Relaxed surfaces of Ac4ClPSi2O8 (P21/m)

Miller indices refer to the conventional cell with roughly a = 7.5 Å, b = 11.4 Å, c = 6.5 Å, beta = 91.2°. A slab's termination, or an adsorbate's site, needn't be the most stable one. Unless it was free, the lattice is the bulk crystal's, which may come from another functional.

A (100) slab (16 Ac, 4 Cl, 32 O, 4 P and 8 Si atoms), relaxed in r2SCAN+rVV10 with the first 34 atoms held:
64
Lattice="6.4667 0 0 0 11.3756 0 0 0 32.4384" pbc="T T F"
Ac 5.672 8.532 12.229
Ac 0.418 2.844 12.706
O 1.381 0.413 13.117
O 1.381 5.275 13.117
P 2.597 8.532 13.182
Ac 3.696 5.719 14.235
Ac 3.696 11.345 14.235
O 5.978 6.96 14.302
O 5.978 10.103 14.302
Si 0.491 0.043 14.43
Si 0.491 5.645 14.43
O 5.954 1.321 14.622
O 5.954 4.367 14.622
Cl 2.404 2.844 15.404
O 1.538 5.984 15.642
O 1.538 11.08 15.642
Ac 0.723 8.532 15.867
Ac 5.179 2.844 16.571
O 4.364 0.296 16.796
O 4.364 5.392 16.796
Cl 3.498 8.532 17.035
O 6.414 7.008 17.816
O 6.414 10.055 17.816
Si 5.411 5.731 18.008
Si 5.411 11.333 18.008
O 6.391 1.272 18.136
O 6.391 4.415 18.136
Ac 2.206 0.031 18.203
Ac 2.206 5.657 18.203
P 3.305 2.844 19.256
O 4.521 6.101 19.322
O 4.521 10.962 19.322
Ac 5.484 8.532 19.733
Ac 0.23 2.844 20.21
Cl 1.955 2.844 8.419
Ac 4.917 2.844 9.239
O 4.391 0.364 9.414
O 4.391 5.324 9.414
O 0.078 6.902 10.401
O 0.078 10.161 10.401
Si 5.479 5.695 10.572
Si 5.479 11.368 10.572
Ac 2.247 0.046 10.734
O 6.416 1.345 10.703
O 6.416 4.342 10.703
Ac 2.247 5.642 10.734
P 3.452 2.844 11.869
O 4.564 6.125 11.865
O 4.564 10.938 11.865
O 1.338 0.437 20.573
O 1.338 5.251 20.573
P 2.45 8.532 20.569
Ac 3.655 5.734 21.705
O 5.953 7.033 21.736
O 5.953 10.03 21.736
Ac 3.655 11.33 21.705
Si 0.423 0.007 21.866
Si 0.423 5.68 21.866
O 5.824 1.214 22.038
O 5.824 4.474 22.038
O 1.511 6.052 23.024
O 1.511 11.012 23.024
Ac 0.985 8.532 23.199
Cl 3.947 8.532 24.019

A (100) slab (16 Ac, 4 Cl, 32 O, 4 P and 8 Si atoms), relaxed in r2SCAN+rVV10:
64
Lattice="6.4667 0 0 0 11.3756 0 0 0 30.1033" pbc="T T F"
Ac 4.836 2.844 8.241
O 4.344 0.408 8.284
O 4.344 5.28 8.284
Cl 3.486 8.532 8.386
O 0.039 6.92 9.164
O 0.039 10.143 9.164
Si 5.489 0.009 9.378
Si 5.489 5.679 9.378
O 6.456 1.348 9.466
O 6.456 4.34 9.466
Ac 2.29 6.074 9.655
Ac 2.29 10.99 9.655
P 3.45 2.844 10.74
O 4.648 6.1 10.73
O 4.648 10.963 10.73
Ac 5.617 8.532 10.943
Ac 0.474 2.844 11.501
O 1.376 0.381 11.942
O 1.376 5.307 11.942
P 2.498 8.532 11.934
Ac 3.703 0.001 13.086
Ac 3.703 5.687 13.086
O 5.946 6.962 13.132
O 5.946 10.101 13.132
Si 0.476 0.028 13.253
Si 0.476 5.66 13.253
O 5.964 1.324 13.442
O 5.964 4.363 13.442
Cl 2.413 2.844 14.319
O 1.523 6.002 14.466
O 1.523 11.061 14.466
Ac 0.655 8.532 14.691
Ac 5.247 2.844 15.412
O 4.379 0.314 15.637
O 4.379 5.373 15.637
Cl 3.489 8.532 15.784
O 6.405 7.012 16.661
O 6.405 10.051 16.661
Si 5.426 5.715 16.85
Si 5.426 11.348 16.85
Ac 2.199 -0.001 17.017
O 6.422 1.274 16.971
O 6.422 4.413 16.971
Ac 2.199 5.689 17.017
P 3.404 2.844 18.169
O 4.526 6.069 18.161
O 4.526 10.995 18.161
Ac 5.428 8.532 18.602
Ac 0.285 2.844 19.16
O 1.254 0.413 19.373
O 1.254 5.275 19.373
P 2.452 8.532 19.364
Ac 3.612 0.386 20.448
Ac 3.612 5.302 20.448
O 5.912 7.035 20.637
O 5.912 10.028 20.637
Si 0.413 5.697 20.725
Si 0.413 11.367 20.725
O 5.863 1.232 20.939
O 5.863 4.456 20.939
Cl 2.416 2.844 21.717
O 1.558 6.095 21.819
O 1.558 10.968 21.819
Ac 1.066 8.532 21.862

A (110) slab (16 Ac, 4 Cl, 32 O, 4 P and 8 Si atoms), relaxed in r2SCAN+rVV10 with the first 30 atoms held:
64
Lattice="6.4667 0 0 -0.1882 13.6275 0 0 0 27.6987" pbc="T T F"
O 5.978 1.456 11.548
O 1.193 13.024 11.487
O -0.076 8.315 11.617
P 3.305 10.244 11.687
Ac 0.723 3.63 11.989
Ac 3.696 0.383 12.176
Si 5.411 7.147 12.234
Si 0.491 0.429 12.38
Ac 2.206 7.316 12.357
Ac 0.23 10.769 12.483
O -0.052 5.975 12.778
Cl 3.498 4.273 12.964
O 1.538 1.379 13.205
O 5.766 13.096 13.243
O 4.521 7.561 13.535
O 1.193 8.966 14.164
O 4.364 1.521 14.494
O 6.414 3.432 14.455
Cl 2.215 12.254 14.735
O 5.766 10.552 14.921
Ac 5.484 5.758 15.216
Si 5.411 2.471 15.319
Ac 3.508 9.211 15.342
Ac 2.206 2.516 15.523
Si 0.303 9.38 15.464
Ac 4.991 12.897 15.709
P 2.409 6.283 16.012
O 5.789 8.212 16.081
O 6.391 1.443 16.15
O 4.521 3.503 16.212
O 1.601 4.947 7.98
O 4.522 10.953 8.29
O 0.184 12.81 8.292
Cl 2.221 8.519 8.585
O 5.807 6.343 8.72
Ac 6.129 1.44 9.066
Si 0.506 5.271 9.095
Si 5.576 11.884 9.095
Ac 3.614 4.942 9.252
Ac 2.366 11.771 9.284
Ac 5.181 8.685 9.382
O 6.083 3.93 9.623
P 2.774 2.007 9.746
O 0.037 10.809 9.937
O 4.686 12.957 9.966
O 1.459 5.598 10.455
O 4.335 6.765 11.06
O 1.379 9.763 16.639
O 4.255 10.93 17.244
O 1.028 3.57 17.733
O 5.677 5.718 17.762
P 3.128 0.893 17.953
O 6.098 12.597 18.076
Ac 0.533 7.842 18.317
Ac 3.347 4.756 18.415
Ac 2.1 11.585 18.447
Ac 6.24 1.46 18.633
Si 0.138 4.643 18.603
Si 5.208 11.256 18.604
O -0.093 10.184 18.979
Cl 3.493 8.008 19.113
O 5.529 3.717 19.406
O 1.192 5.575 19.409
O 4.113 11.58 19.719

A (001) slab (16 Ac, 4 Cl, 32 O, 4 P and 8 Si atoms), relaxed in r2SCAN+rVV10 with the first 24 atoms held:
64
Lattice="7.5061 0 0 0 11.3756 0 0 0 29.8645" pbc="T T F"
Ac 0.061 8.532 12.312
Si 1.783 5.731 12.428
Si 1.783 11.333 12.428
Ac 3.214 2.844 12.696
O 0.448 6.101 13.285
O 0.448 10.962 13.285
O 2.968 0.296 13.505
O 2.968 5.392 13.505
Ac 5.512 5.719 14.237
Ac 5.512 11.345 14.237
Cl 2.708 8.532 14.365
P 0.483 2.844 14.502
P 6.537 8.532 15.362
Cl 4.311 2.844 15.5
Ac 1.508 0.031 15.628
Ac 1.508 5.657 15.628
O 4.051 5.984 16.359
O 4.051 11.08 16.359
O 6.572 0.413 16.58
O 6.572 5.275 16.58
Ac 3.806 8.532 17.168
Si 5.237 0.043 17.436
Si 5.237 5.645 17.436
Ac 6.959 2.844 17.552
P 1.278 2.844 8.4
Cl 1.795 8.532 8.378
Ac 1.736 0.189 9.174
Ac 1.736 5.499 9.174
O 4.188 6.089 9.854
O 4.188 10.975 9.854
O 6.875 0.272 10.109
O 6.875 5.416 10.109
Ac 3.828 8.532 10.741
Si 5.443 5.7 10.819
Si 5.443 11.363 10.819
Ac 7.144 2.844 11.023
O 1.696 1.268 11.467
O 1.696 4.419 11.467
O 1.975 7.025 11.453
O 1.975 10.038 11.453
O 5.169 1.281 11.823
O 5.169 4.406 11.823
O 5.554 7.028 11.843
O 5.554 10.035 11.843
O 1.465 1.341 18.022
O 1.465 4.347 18.022
O 1.851 6.969 18.042
O 1.851 10.094 18.042
O 5.045 1.337 18.412
O 5.045 4.351 18.412
O 5.323 6.956 18.398
O 5.323 10.107 18.398
Ac 7.382 8.532 18.842
Si 1.576 0.012 19.046
Si 1.576 5.676 19.046
Ac 3.192 2.844 19.124
O 0.145 5.96 19.755
O 0.145 11.103 19.755
O 2.832 0.401 20.011
O 2.832 5.287 20.011
Ac 5.284 5.877 20.691
Ac 5.284 11.186 20.691
Cl 5.224 2.844 21.486
P 5.742 8.532 21.464

A (100) slab (24 Ac, 6 Cl, 48 O, 6 P and 12 Si atoms), relaxed in r2SCAN+rVV10 with the first 40 atoms held:
96
Lattice="6.4667 0 0 0 11.3756 0 0 0 39.9421" pbc="T T F"
Cl 2.404 2.844 15.404
O 1.538 5.984 15.642
O 1.538 11.08 15.642
Ac 0.723 8.532 15.867
Ac 5.179 2.844 16.571
O 4.364 0.296 16.796
O 4.364 5.392 16.796
Cl 3.498 8.532 17.035
O 6.414 7.008 17.816
O 6.414 10.055 17.816
Si 5.411 5.731 18.008
Si 5.411 11.333 18.008
O 6.391 1.272 18.136
O 6.391 4.415 18.136
Ac 2.206 0.031 18.203
Ac 2.206 5.657 18.203
P 3.305 2.844 19.256
O 4.521 6.101 19.322
O 4.521 10.962 19.322
Ac 5.484 8.532 19.733
Ac 0.23 2.844 20.21
O 1.193 0.413 20.62
O 1.193 5.275 20.62
P 2.409 8.532 20.686
Ac 3.508 5.719 21.739
Ac 3.508 11.345 21.739
O 5.789 6.96 21.806
O 5.789 10.103 21.806
Si 0.303 0.043 21.934
Si 0.303 5.645 21.934
O 5.766 1.321 22.126
O 5.766 4.367 22.126
Cl 2.215 2.844 22.908
O 1.35 5.984 23.146
O 1.35 11.08 23.146
Ac 0.535 8.532 23.371
Ac 4.991 2.844 24.075
O 4.176 0.296 24.3
O 4.176 5.392 24.3
Cl 3.31 8.532 24.538
Cl 1.998 2.844 8.416
Ac 4.958 2.844 9.224
O 4.427 0.375 9.407
O 4.427 5.312 9.407
O 0.134 6.877 10.344
O 0.134 10.186 10.344
Si 5.524 0.004 10.555
Si 5.524 5.684 10.555
Ac 2.294 0.071 10.737
O 6.452 1.36 10.693
O 6.452 4.328 10.693
Ac 2.294 5.617 10.737
P 3.482 2.844 11.886
O 4.636 6.13 11.857
O 4.636 10.933 11.857
Ac 5.86 8.532 12.141
Ac 0.362 2.844 12.726
P 2.57 8.532 13.031
O 1.374 0.414 13.118
O 1.374 5.273 13.118
Ac 3.707 5.752 14.224
Ac 3.707 11.311 14.224
O 5.992 6.975 14.298
O 5.992 10.088 14.298
Si 0.49 0.037 14.434
Si 0.49 5.651 14.434
O 5.943 1.304 14.634
O 5.943 4.384 14.634
O 6.237 6.991 25.309
O 6.237 10.072 25.309
Si 5.224 5.725 25.508
Si 5.224 11.338 25.508
O 6.188 1.288 25.644
O 6.188 4.4 25.644
Ac 2.007 0.064 25.718
Ac 2.007 5.624 25.718
O 4.339 6.102 26.824
O 4.339 10.961 26.824
P 3.144 2.844 26.911
Ac 5.352 8.532 27.216
Ac 6.32 2.844 27.802
O 1.078 0.442 28.085
O 1.078 5.246 28.085
P 2.232 8.532 28.056
Ac 3.42 5.759 29.205
O 5.728 7.048 29.249
O 5.728 10.016 29.249
Ac 3.42 11.305 29.205
Si 0.19 5.691 29.387
Si 0.19 11.372 29.387
O 5.579 1.19 29.598
O 5.579 4.498 29.598
O 1.286 6.063 30.535
O 1.286 11 30.535
Ac 0.755 8.532 30.719
Cl 3.716 8.532 31.526
